Relaxed point defects in HgInPSe (R3m)

Each is one defect in a periodic cell, named by the atoms that it adds and removes. Nearby atoms may have rearranged, and its site needn't be the most stable one. Unless it was free, the lattice is the bulk crystal's, which may come from another functional.

One interstitial P atom (Hg12In12P13Se12, charge +2, atomic moments summing to 0.7 μB), relaxed in r2SCAN:
49
Lattice="-8.4725 2.4458 -7.0474 -2.1181 -8.5603 -7.0474 -10.5906 1.2229 7.0474" pbc="T T T"
P -10.577 -6.107 -11.671
In -10.599 -3.672 -10.919
Se -14.935 -3.612 -8.413
Se -4.248 -7.357 -8.273
Se -10.62 -3.664 -8.293
Se -8.479 -0.004 -8.271
Se -6.387 -3.693 -8.087
Hg -8.584 -4.972 -7.122
Hg -12.683 -4.858 -7.076
Hg -10.549 -1.278 -7.095
Hg -17.158 -4.801 -6.941
Hg -14.724 -1.154 -6.302
P -8.5 -4.906 -4.665
P -4.214 -4.898 -4.663
P -6.342 -1.204 -4.66
P -12.736 -4.874 -4.608
P -10.624 -1.198 -4.635
P -12.703 2.402 -4.633
P -16.94 -4.855 -4.515
P -19.031 -1.234 -4.511
In -6.352 -6.135 -4.056
In -8.487 -2.431 -4.055
In -4.201 -2.432 -4.038
P -14.798 -1.202 -3.954
In -10.605 -6.123 -3.928
In -10.559 1.24 -3.858
In -6.359 1.215 -3.875
In -14.831 -6.129 -3.847
In -12.593 -2.506 -3.692
In -14.823 1.355 -3.686
In -17.003 -2.477 -3.62
P -6.374 -3.68 -1.665
Se -8.496 -2.575 -1.366
Se -4.108 -2.385 -1.367
Se -10.648 -6.148 -1.279
Se -6.366 1.178 -1.249
Se -10.534 1.254 -1.234
Se -12.551 -2.473 -1.092
Se -14.764 1.374 -1.088
Hg -14.772 -3.69 -0.097
Hg -16.921 0.048 -0.095
Hg -12.649 0.026 -0.09
Hg -8.438 -0.021 -0.034
Hg -4.273 0.039 -0.047
Hg -0.058 -0.035 -0.036
Hg -10.624 -3.901 0.112
P -12.668 0.023 2.384
P -8.471 -0.032 2.437
In -10.605 -1.215 3.202

One interstitial P atom (Hg12In12P13Se12, charge -2, atomic moments summing to 0.6 μB), loosely relaxed in r2SCAN:
49
Lattice="-8.4725 2.4458 -7.0474 -2.1181 -8.5603 -7.0474 -10.5906 1.2229 7.0474" pbc="T T T"
P -10.616 -6.124 -11.643
In -10.635 -3.679 -10.872
Se -4.254 -7.342 -8.282
Se -6.478 -3.744 -8.26
Se -8.495 -0.002 -8.286
Se -10.682 -3.648 -8.231
Se -15.032 -4.024 -8.043
Hg -17.14 -5.163 -6.957
Hg -8.641 -4.983 -7.033
Hg -12.793 -4.886 -6.992
Hg -14.786 -1.212 -6.964
Hg -10.663 -1.258 -6.92
P -4.16 -4.905 -4.8
P -6.331 -1.143 -4.794
P -8.481 -4.9 -4.566
P -16.981 -4.909 -4.512
P -12.699 -4.895 -4.525
P -10.439 -1.295 -4.479
P -19.092 -1.242 -4.515
P -14.795 -1.206 -4.539
P -12.697 2.609 -4.475
In -4.227 -2.438 -4.039
In -10.637 1.194 -3.883
In -14.832 -6.14 -3.839
In -10.576 -6.102 -3.761
In -16.941 -2.442 -3.825
In -12.631 -2.433 -3.826
In -6.392 1.199 -3.823
In -14.781 1.281 -3.823
In -6.259 -5.814 -3.559
In -8.151 -2.521 -3.562
P -5.926 -3.45 -2.266
Se -3.518 -2.023 -1.399
Se -10.447 1.307 -1.255
Se -12.765 -2.381 -1.226
Se -14.804 1.082 -1.226
Se -6.385 1.14 -1.183
Se -10.629 -6.16 -1.133
Se -8.853 -2.436 -1.001
Hg -14.859 -3.705 -0.199
Hg -17.032 -0.021 -0.192
Hg -12.507 0.097 -0.145
Hg -0.081 -0.035 -0.028
Hg -10.859 -3.752 0.081
Hg -8.511 -0.065 0.061
Hg -4.311 -0.037 0.132
P -12.67 0.026 2.315
P -8.471 0.014 2.526
In -10.619 -1.211 3.204

One interstitial Hg atom (Hg13In12P12Se12, charge +2), loosely relaxed in r2SCAN:
49
Lattice="-8.4725 2.4458 -7.0474 -2.1181 -8.5603 -7.0474 -10.5906 1.2229 7.0474" pbc="T T T"
P -10.587 -6.114 -11.618
In -10.567 -3.654 -10.912
Se -10.606 -3.811 -8.288
Se -4.255 -7.153 -8.206
Se -14.799 -3.654 -8.234
Se -6.374 -3.681 -8.23
Se -8.326 -0.108 -8.204
Hg -16.9 -4.92 -7.055
Hg -12.782 -4.962 -7.043
Hg -8.478 -4.892 -7.018
Hg -20.821 -4.681 -6.979
Hg -10.648 -1.638 -6.932
Hg -15.111 -1.384 -6.905
P -16.938 -4.873 -4.592
P -12.71 -4.88 -4.585
P -8.474 -4.891 -4.569
P -19.046 -1.226 -4.592
P -4.232 -4.875 -4.516
P -14.823 -1.219 -4.493
P -10.585 -1.232 -4.527
P -6.34 -1.229 -4.519
P -12.716 2.459 -4.525
In -10.605 -6.121 -3.884
In -6.326 1.232 -3.867
In -14.827 -6.063 -3.808
In -6.362 -6.091 -3.809
In -12.706 -2.46 -3.79
In -8.46 -2.461 -3.811
In -16.949 -2.447 -3.809
In -14.84 1.233 -3.787
In -10.593 1.223 -3.844
In -4.241 -2.448 -3.742
Se -10.447 -6.033 -1.255
Se -12.683 -2.408 -1.163
Se -8.449 -2.429 -1.189
Se -14.779 1.223 -1.161
Se -10.615 1.21 -1.212
Se -6.489 1.284 -1.242
Se -4.346 -2.507 -1.093
Hg -2.085 -1.2 -1.125
Hg -10.592 -3.619 -0.006
Hg -8.573 -0.028 0.007
Hg -14.82 -3.385 0.102
Hg -16.697 -0.134 0.099
Hg -12.692 0.004 0.074
Hg -4.641 0.159 0.121
P -8.465 -0.004 2.464
P -12.695 0.008 2.555
In -10.549 -1.249 3.24

One interstitial In atom (Hg12In13P12Se12, charge +3), loosely relaxed in r2SCAN:
49
Lattice="-8.4725 2.4458 -7.0474 -2.1181 -8.5603 -7.0474 -10.5906 1.2229 7.0474" pbc="T T T"
P -10.586 -6.112 -11.579
In -10.552 -3.655 -10.9
Se -4.231 -7.287 -8.251
Se -10.587 -3.74 -8.279
Se -8.429 -0.02 -8.251
Se -6.425 -3.712 -8.241
Se -14.789 -3.647 -8.238
Hg -16.913 -4.85 -7.069
Hg -12.738 -4.878 -7.047
Hg -8.552 -4.942 -6.998
Hg -20.914 -4.732 -6.95
Hg -10.633 -1.548 -6.909
Hg -15.115 -1.39 -6.907
P -12.67 -4.858 -4.592
P -8.472 -4.892 -4.558
P -4.235 -4.937 -4.557
P -16.958 -4.845 -4.609
P -19.031 -1.255 -4.607
P -6.392 -1.2 -4.561
P -14.801 -1.21 -4.5
P -10.59 -1.212 -4.497
P -12.698 2.442 -4.494
In -10.593 -6.117 -3.855
In -14.82 -5.989 -3.929
In -4.34 -2.506 -3.877
In -6.32 1.247 -3.856
In -6.375 -6.109 -3.811
In -8.479 -2.465 -3.816
In -16.917 -2.427 -3.811
In -12.697 -2.448 -3.771
In -14.823 1.23 -3.772
In -10.578 1.23 -3.784
In -2.122 -1.222 -1.819
Se -10.508 -6.069 -1.235
Se -4.271 -2.467 -1.161
Se -8.434 -2.428 -1.194
Se -6.415 1.257 -1.234
Se -12.689 -2.49 -1.134
Se -10.554 1.242 -1.145
Se -14.851 1.256 -1.134
Hg -12.701 -0.002 -0.192
Hg -10.533 -3.668 -0.019
Hg -8.478 -0.037 0.002
Hg -14.893 -3.409 0.068
Hg -16.753 -0.188 0.063
Hg -4.544 0.127 0.144
P -12.709 0.001 2.525
P -8.424 0.014 2.456
In -10.483 -1.276 3.121

One interstitial In atom (Hg12In13P12Se12, charge +1), loosely relaxed in r2SCAN:
49
Lattice="-8.4725 2.4458 -7.0474 -2.1181 -8.5603 -7.0474 -10.5906 1.2229 7.0474" pbc="T T T"
P -10.58 -6.105 -11.611
In -10.58 -3.696 -10.79
Se -4.215 -7.567 -8.276
Se -8.657 0.135 -8.274
Se -14.841 -3.723 -8.158
Se -6.386 -3.685 -8.223
Se -10.514 -3.632 -8.18
Hg -10.776 -1.202 -7.054
Hg -16.961 -4.947 -6.988
Hg -20.994 -4.781 -7.007
Hg -12.655 -4.771 -7.017
Hg -8.508 -4.911 -6.935
Hg -4.434 -5.496 -6.846
Hg -6.965 -1.084 -6.846
P -12.68 -4.852 -4.556
P -14.845 -1.233 -4.584
P -10.614 -1.218 -4.594
P -12.72 2.427 -4.593
P -16.96 -4.899 -4.528
P -8.463 -4.884 -4.482
P -19.078 -1.23 -4.529
P -4.27 -4.993 -4.44
P -6.458 -1.195 -4.437
In -4.23 -2.441 -4.033
In -10.597 1.223 -3.897
In -14.796 -6.056 -3.841
In -10.593 -6.115 -3.81
In -16.956 -2.451 -3.808
In -12.721 -2.414 -3.807
In -14.808 1.197 -3.805
In -6.395 -6.182 -3.715
In -8.553 -2.443 -3.715
In -6.375 1.252 -3.741
Se -4.309 -2.492 -1.328
Se -10.299 1.385 -1.283
Se -10.509 -6.07 -1.182
Se -12.659 -2.377 -1.202
Se -14.749 1.224 -1.199
Se -8.515 -2.44 -1.11
Se -6.28 1.271 -1.132
Hg -6.4 -3.707 -0.013
In -14.804 -1.219 0.043
Hg -4.312 -0.182 -0.005
Hg -8.328 -0.025 0.029
Hg -10.637 -3.661 0.058
Hg -12.148 0.314 0.075
P -8.425 0.006 2.489
P -12.608 0.058 2.496
In -10.524 -1.224 3.209

One interstitial In atom (Hg12In13P12Se12, charge +2, atomic moments summing to 0.6 μB), loosely relaxed in r2SCAN:
49
Lattice="-8.4725 2.4458 -7.0474 -2.1181 -8.5603 -7.0474 -10.5906 1.2229 7.0474" pbc="T T T"
P -10.587 -6.111 -11.603
In -10.576 -3.691 -10.815
Se -4.224 -7.606 -8.288
Se -8.698 0.146 -8.286
Se -14.819 -3.719 -8.185
Se -6.375 -3.68 -8.171
Se -10.525 -3.617 -8.202
Hg -14.909 -1.28 -7.051
Hg -21.013 -4.793 -6.994
Hg -16.946 -4.817 -6.953
Hg -12.652 -4.761 -6.996
Hg -10.779 -1.217 -7.018
Hg -4.403 -5.522 -6.89
Hg -8.618 -4.976 -6.932
Hg -6.979 -1.047 -6.889
P -14.832 -1.225 -4.575
P -10.613 -1.229 -4.562
P -12.725 2.431 -4.565
P -16.954 -4.882 -4.502
P -12.69 -4.862 -4.54
P -8.464 -4.887 -4.493
P -4.249 -4.949 -4.506
P -19.059 -1.235 -4.505
P -6.412 -1.202 -4.504
In -14.808 -6.081 -3.853
In -4.236 -2.443 -3.931
In -10.603 1.217 -3.886
In -10.592 -6.113 -3.811
In -16.924 -2.433 -3.777
In -12.729 -2.424 -3.785
In -8.519 -2.447 -3.752
In -14.818 1.197 -3.785
In -6.369 1.249 -3.766
In -6.378 -6.156 -3.75
Se -4.319 -2.498 -1.282
Se -10.282 1.396 -1.274
Se -10.526 -6.078 -1.184
Se -6.274 1.254 -1.153
Se -12.656 -2.414 -1.148
Se -8.503 -2.421 -1.138
Se -14.775 1.25 -1.148
In -14.799 -1.209 -0.166
Hg -4.324 -0.176 0.027
Hg -10.519 -3.709 0.093
Hg -8.323 -0.025 0.05
Hg -12.125 0.328 0.065
P -12.662 0.024 2.453
P -8.439 0.003 2.507
In -10.549 -1.227 3.197

Se in place of one Hg atom (Hg11In12P12Se13, charge +2), relaxed in r2SCAN:
48
Lattice="-8.4725 2.4458 -7.0474 -2.1181 -8.5603 -7.0474 -10.5906 1.2229 7.0474" pbc="T T T"
P -10.589 -6.106 -11.825
In -10.595 -3.616 -10.922
Se -10.59 -3.708 -8.284
Se -14.782 -3.667 -8.216
Se -6.395 -3.688 -8.211
Se -4.251 -7.398 -8.091
Se -8.537 0.009 -8.104
Hg -16.772 -4.967 -6.962
Hg -12.711 -4.94 -7.013
Hg -8.547 -4.933 -7.014
Hg -10.825 -1.358 -7.011
Hg -14.891 -1.255 -7.02
P -4.254 -4.876 -4.569
P -14.811 -1.208 -4.553
P -10.592 -1.247 -4.569
P -6.356 -1.235 -4.571
P -12.738 2.468 -4.567
P -16.895 -4.884 -4.497
P -12.687 -4.888 -4.534
P -8.48 -4.889 -4.546
P -19.035 -1.186 -4.504
In -10.632 1.207 -3.894
In -6.315 1.204 -3.88
In -14.776 -6.133 -3.77
In -10.579 -6.108 -3.767
In -6.362 -6.101 -3.796
In -16.913 -2.424 -3.788
In -12.712 -2.442 -3.779
In -8.47 -2.446 -3.8
In -4.224 -2.431 -3.823
In -14.83 1.224 -3.775
Se -10.543 1.25 -1.253
Se -4.277 -2.458 -1.197
Se -12.692 -2.435 -1.153
Se -8.457 -2.417 -1.171
Se -6.402 1.251 -1.242
Se -10.445 -6.048 -1.077
Se -14.805 1.225 -1.15
Se -12.681 -7.316 -0.211
Hg -14.843 -3.546 0.016
Hg -16.86 -0.065 0.013
Hg -4.492 -0.119 0.039
Hg -12.65 0.027 -0.011
Hg -8.519 0.006 0.031
Hg -10.574 -3.521 0.077
P -12.696 0.01 2.475
P -8.463 0.018 2.509
In -10.585 -1.172 3.268

Se in place of one In atom (Hg12In11P12Se13, charge +1), relaxed in r2SCAN:
48
Lattice="-8.4725 2.4458 -7.0474 -2.1181 -8.5603 -7.0474 -10.5906 1.2229 7.0474" pbc="T T T"
Hg -10.54 -6.098 -13.958
P -10.553 -6.095 -11.502
In -10.591 -3.618 -10.841
Se -4.159 -7.371 -8.194
Se -14.864 -3.677 -8.207
Se -6.334 -3.665 -8.2
Se -10.582 -3.591 -8.218
Se -8.46 0.071 -8.197
Hg -12.688 -4.908 -7.22
Hg -8.496 -4.913 -7.204
Hg -16.978 -4.919 -6.954
Hg -4.264 -4.942 -7.038
Hg -14.862 -1.245 -7.027
Hg -10.596 -1.156 -7.043
Hg -6.41 -1.233 -7.039
P -12.587 -4.952 -4.706
P -8.56 -4.942 -4.702
P -4.281 -4.898 -4.563
P -6.378 -1.264 -4.563
P -10.582 -1.195 -4.572
P -12.679 2.439 -4.571
P -16.858 -4.915 -4.495
P -14.828 -1.226 -4.548
P -19.036 -1.141 -4.493
Se -10.567 -6.103 -3.875
In -14.738 -6.162 -3.761
In -6.392 -6.147 -3.781
In -16.951 -2.453 -3.78
In -8.519 -2.46 -3.781
In -4.251 -2.458 -3.788
In -12.661 -2.442 -3.786
In -10.564 1.239 -3.766
In -6.308 1.192 -3.795
In -14.8 1.259 -3.787
Se -12.703 -2.495 -1.165
Se -8.499 -2.484 -1.16
Se -4.256 -2.461 -1.163
Se -14.866 1.241 -1.166
Se -10.662 1.179 -1.153
Se -6.28 1.181 -1.172
Se -10.565 -6.112 -0.959
Hg -8.476 0.015 -0.172
Hg -12.836 -0.078 -0.006
Hg -4.175 -0.045 0.005
Hg -10.63 -3.71 0.097
P -8.467 0.13 2.341
P -12.73 -0.013 2.466
In -10.59 -1.127 3.283

P in place of one Hg atom (Hg11In12P13Se12, charge +3), loosely relaxed in r2SCAN:
48
Lattice="-8.4725 2.4458 -7.0474 -2.1181 -8.5603 -7.0474 -10.5906 1.2229 7.0474" pbc="T T T"
P -10.554 -6.089 -12.074
In -10.598 -3.628 -10.98
Se -10.587 -3.736 -8.326
Se -14.853 -3.683 -8.205
Se -6.451 -3.72 -8.192
Se -3.954 -7.47 -7.98
Se -8.45 0.313 -7.981
Hg -12.724 -4.933 -7.054
Hg -10.852 -1.41 -7.04
Hg -14.907 -1.268 -7.022
Hg -16.738 -5.065 -6.886
Hg -8.62 -4.978 -6.942
P -12.692 -4.871 -4.563
P -4.266 -4.872 -4.557
P -6.356 -1.25 -4.556
P -14.799 -1.202 -4.558
P -10.57 -1.249 -4.609
P -12.723 2.483 -4.607
P -8.519 -4.915 -4.479
P -16.877 -4.882 -4.435
P -19.029 -1.165 -4.439
In -10.607 1.216 -4
In -6.321 1.205 -3.935
In -14.733 -6.142 -3.755
In -10.645 -6.143 -3.758
In -6.372 -6.106 -3.788
In -8.477 -2.458 -3.789
In -16.892 -2.408 -3.77
In -12.693 -2.426 -3.801
In -4.211 -2.427 -3.814
In -14.803 1.232 -3.799
Se -10.505 1.271 -1.333
Se -6.418 1.261 -1.28
Se -8.502 -2.465 -1.159
Se -4.271 -2.461 -1.198
Se -12.703 -2.411 -1.169
Se -14.794 1.21 -1.167
Se -10.783 -6.229 -0.907
P -12.671 -7.314 -0.238
Hg -14.851 -3.441 0.042
Hg -16.766 -0.131 0.043
Hg -4.538 -0.127 0.011
Hg -8.519 0.001 -0.002
Hg -12.583 0.071 -0.035
Hg -10.64 -3.421 0.155
P -12.687 0.017 2.465
P -8.451 0.006 2.488
In -10.574 -1.125 3.289

P in place of one Hg atom (Hg11In12P13Se12, charge +1), loosely relaxed in r2SCAN:
48
Lattice="-8.4725 2.4458 -7.0474 -2.1181 -8.5603 -7.0474 -10.5906 1.2229 7.0474" pbc="T T T"
P -10.657 -6.15 -11.87
In -10.6 -3.694 -10.939
Se -10.579 -3.701 -8.288
Se -14.761 -3.664 -8.215
Se -6.352 -3.664 -8.215
Se -4.14 -7.508 -8.05
Se -8.57 0.186 -8.047
Hg -8.508 -4.914 -7.053
Hg -16.833 -4.892 -6.983
Hg -12.695 -4.924 -7.007
Hg -10.783 -1.34 -7.015
Hg -14.875 -1.245 -7.029
P -8.463 -4.88 -4.585
P -4.25 -4.901 -4.574
P -10.605 -1.25 -4.557
P -14.82 -1.213 -4.555
P -6.367 -1.229 -4.575
P -12.74 2.453 -4.557
P -16.913 -4.898 -4.501
P -12.689 -4.899 -4.525
P -19.052 -1.188 -4.5
In -10.622 1.207 -3.852
In -6.383 1.229 -3.897
In -10.547 -6.09 -3.768
In -6.368 -6.108 -3.796
In -12.721 -2.453 -3.769
In -8.477 -2.45 -3.798
In -4.246 -2.452 -3.829
In -16.928 -2.434 -3.794
In -14.842 1.222 -3.77
In -14.786 -6.143 -3.747
Se -10.41 -6.022 -1.153
Se -4.265 -2.454 -1.198
Se -8.446 -2.398 -1.168
Se -10.572 1.236 -1.209
Se -6.39 1.251 -1.246
Se -12.683 -2.453 -1.142
Se -14.819 1.246 -1.143
P -12.682 -7.314 -0.199
Hg -14.824 -3.621 0.002
Hg -4.445 -0.091 0.034
Hg -16.904 -0.017 0.001
Hg -12.683 0.012 -0.007
Hg -8.501 0.017 0.036
Hg -10.542 -3.595 0.064
P -12.717 0.001 2.483
P -8.475 0.021 2.519
In -10.601 -1.166 3.296

P in place of one Hg atom (Hg11In12P13Se12, charge +2, atomic moments summing to 0.6 μB), loosely relaxed in r2SCAN:
48
Lattice="-8.4725 2.4458 -7.0474 -2.1181 -8.5603 -7.0474 -10.5906 1.2229 7.0474" pbc="T T T"
P -10.589 -6.11 -11.923
In -10.597 -3.662 -10.942
Se -10.584 -3.706 -8.291
Se -14.833 -3.677 -8.208
Se -6.416 -3.703 -8.202
Se -4.034 -7.475 -8.048
Se -8.491 0.244 -8.049
Hg -8.58 -4.955 -6.978
Hg -12.719 -4.92 -7.034
Hg -10.784 -1.352 -7.03
Hg -14.884 -1.254 -7.031
Hg -16.813 -4.995 -6.944
P -4.254 -4.887 -4.564
P -14.808 -1.206 -4.56
P -10.581 -1.237 -4.581
P -6.359 -1.238 -4.563
P -12.719 2.468 -4.58
P -16.904 -4.886 -4.475
P -12.695 -4.88 -4.548
P -8.495 -4.899 -4.512
P -19.044 -1.184 -4.477
In -10.599 1.222 -3.915
In -6.352 1.217 -3.896
In -14.768 -6.134 -3.764
In -10.609 -6.121 -3.763
In -6.365 -6.108 -3.792
In -16.91 -2.419 -3.786
In -12.702 -2.432 -3.795
In -8.476 -2.449 -3.792
In -4.227 -2.441 -3.821
In -14.817 1.23 -3.793
Se -10.529 1.258 -1.263
Se -4.258 -2.457 -1.196
Se -12.705 -2.421 -1.164
Se -8.487 -2.449 -1.161
Se -14.807 1.216 -1.163
Se -6.388 1.247 -1.246
Se -10.657 -6.155 -1.03
P -12.663 -7.31 -0.226
Hg -14.846 -3.532 0.021
Hg -16.84 -0.084 0.021
Hg -4.45 -0.101 0.019
Hg -8.504 0 0.014
Hg -12.623 0.052 -0.014
Hg -10.621 -3.514 0.101
P -12.7 0.011 2.476
P -8.461 0.012 2.499
In -10.585 -1.155 3.28

P in place of one In atom (Hg12In11P13Se12, charge +2), loosely relaxed in r2SCAN:
48
Lattice="-8.4725 2.4458 -7.0474 -2.1181 -8.5603 -7.0474 -10.5906 1.2229 7.0474" pbc="T T T"
P -10.499 -6.065 -11.651
In -10.591 -3.611 -10.886
Se -8.448 -0.013 -8.25
Se -4.229 -7.318 -8.244
Se -6.451 -3.73 -8.19
Se -10.563 -3.634 -8.242
Se -14.731 -3.677 -8.132
Hg -16.821 -4.984 -7.078
Hg -10.603 -1.22 -7.056
Hg -12.555 -4.983 -7.043
Hg -8.596 -4.967 -6.992
Hg -4.365 -4.92 -6.999
Hg -6.448 -1.329 -6.997
Hg -14.814 -1.221 -6.991
P -16.877 -4.896 -4.597
P -19.033 -1.167 -4.605
P -10.571 -1.184 -4.579
P -12.663 2.44 -4.577
P -12.427 -5.018 -4.519
P -8.693 -5.024 -4.475
P -4.315 -4.901 -4.536
P -6.401 -1.293 -4.534
P -14.829 -1.223 -4.518
In -14.744 -6.162 -3.807
P -10.56 -6.096 -3.775
In -16.964 -2.457 -3.783
In -4.249 -2.457 -3.777
In -12.641 -2.415 -3.763
In -6.3 1.188 -3.837
In -14.768 1.268 -3.764
In -10.504 1.27 -3.816
In -6.396 -6.184 -3.703
In -8.554 -2.452 -3.701
Se -10.558 -6.107 -1.529
Se -12.779 -2.501 -1.161
Se -4.231 -2.446 -1.152
Se -14.91 1.179 -1.161
Se -10.63 1.196 -1.187
Se -6.307 1.222 -1.194
Se -8.43 -2.369 -1.085
Hg -10.603 -3.557 -0.041
Hg -12.796 -0.056 -0.041
Hg -0.144 -0.093 -0.009
Hg -4.237 -0.019 -0.005
Hg -8.472 0.166 0.002
P -12.729 -0.012 2.436
P -8.442 0.308 2.526
In -10.591 -1.132 3.231

Hg in place of one Se atom (Hg13In12P12Se11, charge -2), loosely relaxed in r2SCAN:
48
Lattice="-8.4725 2.4458 -7.0474 -2.1181 -8.5603 -7.0474 -10.5906 1.2229 7.0474" pbc="T T T"
P -10.556 -6.092 -11.246
In -10.574 -3.6 -10.639
Se -15.208 -3.739 -8.314
Se -6.228 -3.597 -8.234
Se -3.9 -7.451 -8.093
Se -8.397 0.336 -8.098
Se -10.694 -3.55 -8.047
Hg -8.435 -4.872 -7.398
Hg -13.076 -4.796 -7.188
Hg -4.208 -4.99 -7.055
Hg -6.412 -1.152 -7.051
Hg -10.474 -1.015 -7.064
Hg -17.541 -5.161 -6.832
Hg -20.459 -4.483 -6.556
P -8.363 -4.824 -4.892
P -12.723 -4.867 -4.729
P -14.809 -1.212 -4.651
P -10.569 -1.192 -4.572
P -12.669 2.449 -4.571
P -4.204 -4.891 -4.545
P -6.334 -1.191 -4.542
P -16.877 -4.929 -4.389
P -19.06 -1.154 -4.404
In -10.487 -6.05 -4.261
In -6.382 -6.083 -3.871
In -12.696 -2.455 -3.861
In -8.456 -2.479 -3.869
In -14.827 1.239 -3.862
In -16.915 -2.43 -3.811
In -4.217 -2.436 -3.792
In -14.728 -6.102 -3.68
In -10.611 1.211 -3.704
In -6.287 1.206 -3.585
Hg -10.475 -6.07 -1.649
Se -8.722 -2.742 -1.265
Se -4.285 -2.477 -1.162
Se -12.745 -2.389 -1.223
Se -14.791 1.164 -1.223
Se -10.577 1.227 -1.097
Se -6.303 1.071 -0.993
Hg -6.506 -3.76 -0.086
Hg -8.571 -0.374 -0.132
Hg -12.732 -0.016 0.048
Hg -3.998 -0.01 -0.017
Hg -11.123 -4.058 0.197
P -8.459 -0.024 2.322
P -12.674 0.017 2.539
In -10.53 -1.154 3.362

Hg in place of one Se atom (Hg13In12P12Se11, charge -4), loosely relaxed in r2SCAN:
48
Lattice="-8.4725 2.4458 -7.0474 -2.1181 -8.5603 -7.0474 -10.5906 1.2229 7.0474" pbc="T T T"
P -10.659 -6.154 -11.236
In -10.557 -3.644 -10.725
Se -14.781 -3.663 -8.299
Se -8.637 0.011 -8.253
Se -4.028 -7.505 -8.092
Se -10.568 -3.761 -8.114
Hg -8.2 -4.802 -7.256
Hg -12.824 -5.027 -7.135
Hg -10.63 -1.283 -7.076
Hg -14.826 -1.259 -7.015
Hg -17.112 -4.043 -6.655
Hg -20.709 -4.855 -6.625
P -8.404 -4.878 -4.772
P -12.74 -4.937 -4.657
P -4.195 -4.902 -4.564
P -19.063 -1.268 -4.563
P -10.625 -1.253 -4.573
P -6.337 -1.163 -4.594
P -12.753 2.43 -4.557
P -14.807 -1.219 -4.503
P -16.876 -4.906 -4.262
In -10.537 -6.134 -4.077
In -6.349 -6.1 -3.853
In -8.44 -2.459 -3.927
In -4.216 -2.432 -3.828
In -14.95 1.275 -3.807
In -14.772 -6.228 -3.7
In -12.706 -2.54 -3.734
In -16.96 -2.408 -3.658
In -10.69 1.168 -3.697
In -6.327 1.229 -3.633
Hg -10.585 -6.926 -1.593
Se -8.454 -2.641 -1.342
Se -4.268 -2.431 -1.183
Se -15.05 1.768 -1.212
Se -12.419 -2.672 -1.121
Se -16.643 -2.253 -1.067
Se -10.812 1.061 -1.1
Se -6.371 1.182 -1.028
Hg -13.307 -0.171 -0.313
Hg -10.505 -4.422 -0.158
Hg -8.648 -0.288 -0.241
Hg -14.613 -3.817 -0.025
Hg -4.146 0.049 -0.006
Hg -17.002 0.303 -0.048
P -8.56 -0.079 2.212
P -12.749 -0.02 2.332
In -10.657 -1.266 3.177

Hg in place of one Se atom (Hg13In12P12Se11, charge -1, atomic moments summing to 0.6 μB), relaxed in r2SCAN:
48
Lattice="-8.4725 2.4458 -7.0474 -2.1181 -8.5603 -7.0474 -10.5906 1.2229 7.0474" pbc="T T T"
P -10.585 -6.082 -11.365
In -10.568 -3.615 -10.667
Se -14.961 -3.732 -8.263
Se -6.317 -3.574 -8.234
Se -4.144 -7.354 -8.139
Se -10.615 -3.492 -8.072
Se -8.395 0.432 -8.122
Hg -8.459 -4.915 -7.303
Hg -12.808 -4.816 -7.106
Hg -4.286 -4.877 -7.034
Hg -6.494 -1.12 -7.046
Hg -10.456 -0.94 -7.044
Hg -16.975 -5.185 -6.858
P -8.392 -4.867 -4.803
P -12.686 -4.894 -4.621
P -14.808 -1.214 -4.622
P -10.575 -1.192 -4.564
P -6.365 -1.217 -4.55
P -12.685 2.447 -4.56
P -4.208 -4.889 -4.541
P -19.076 -1.158 -4.455
P -16.912 -4.897 -4.407
In -10.486 -6.148 -4.164
In -14.83 1.241 -3.853
In -6.362 -6.096 -3.85
In -12.697 -2.451 -3.848
In -8.484 -2.495 -3.845
In -16.936 -2.389 -3.813
In -4.237 -2.437 -3.797
In -14.759 -6.11 -3.726
In -10.605 1.219 -3.725
In -6.342 1.204 -3.697
Hg -10.284 -6.365 -1.521
Se -8.715 -2.799 -1.232
Se -4.273 -2.468 -1.164
Se -12.742 -2.429 -1.214
Se -14.807 1.103 -1.209
Se -6.388 1.088 -1.087
Se -10.592 1.232 -1.111
Hg -8.603 -0.369 -0.167
Hg -6.461 -3.731 -0.057
Hg -4.172 -0.022 0.003
Hg -11.054 -4.091 0.122
Hg -12.685 -0.063 0.058
Hg -12.398 -6.632 0.339
P -8.471 -0.074 2.3
P -12.691 0.01 2.537
In -10.547 -1.172 3.353

Hg in place of one P atom (Hg13In12P11Se12, charge +1), loosely relaxed in r2SCAN:
48
Lattice="-8.4725 2.4458 -7.0474 -2.1181 -8.5603 -7.0474 -10.5906 1.2229 7.0474" pbc="T T T"
Hg -10.594 -6.13 -11.688
In -10.794 -3.545 -10.897
Se -14.816 -3.667 -8.171
Se -6.407 -3.699 -8.224
Se -10.582 -3.625 -8.231
Se -4.287 -7.248 -8.122
Se -8.423 -0.104 -8.133
Hg -16.87 -4.974 -6.956
Hg -8.55 -4.942 -7.045
Hg -12.659 -4.773 -6.973
Hg -14.87 -1.25 -6.996
Hg -10.649 -1.249 -6.963
P -8.504 -4.901 -4.567
P -16.969 -4.916 -4.501
P -12.704 -4.869 -4.499
P -4.353 -4.744 -4.544
P -6.288 -1.396 -4.544
P -19.113 -1.238 -4.503
P -14.837 -1.223 -4.521
P -10.567 -1.248 -4.491
P -12.743 2.498 -4.494
In -6.324 0.989 -3.857
In -10.589 -6.111 -3.773
In -16.978 -2.456 -3.794
In -14.837 -6.068 -3.735
In -6.381 -6.045 -3.743
In -8.438 -2.487 -3.745
In -12.731 -2.445 -3.74
In -4.159 -2.399 -3.699
In -14.85 1.21 -3.739
In -10.9 1.068 -3.563
Se -6.303 1.206 -1.19
Se -10.452 -6.04 -1.117
Se -12.699 -2.38 -1.116
Se -8.466 -2.441 -1.124
Se -4.224 -2.441 -1.083
Se -14.766 1.197 -1.116
Se -10.484 1.283 -1.052
Hg -14.861 -3.52 0.043
Hg -16.835 -0.102 0.044
Hg -10.621 -3.573 0.089
Hg -12.648 0.033 0.11
Hg -8.335 -0.02 0.067
Hg -4.28 -0.046 0.083
P -8.461 -0.002 2.54
P -12.649 0.041 2.583
In -10.566 -1.257 3.3
Hg -10.546 1.235 6.307
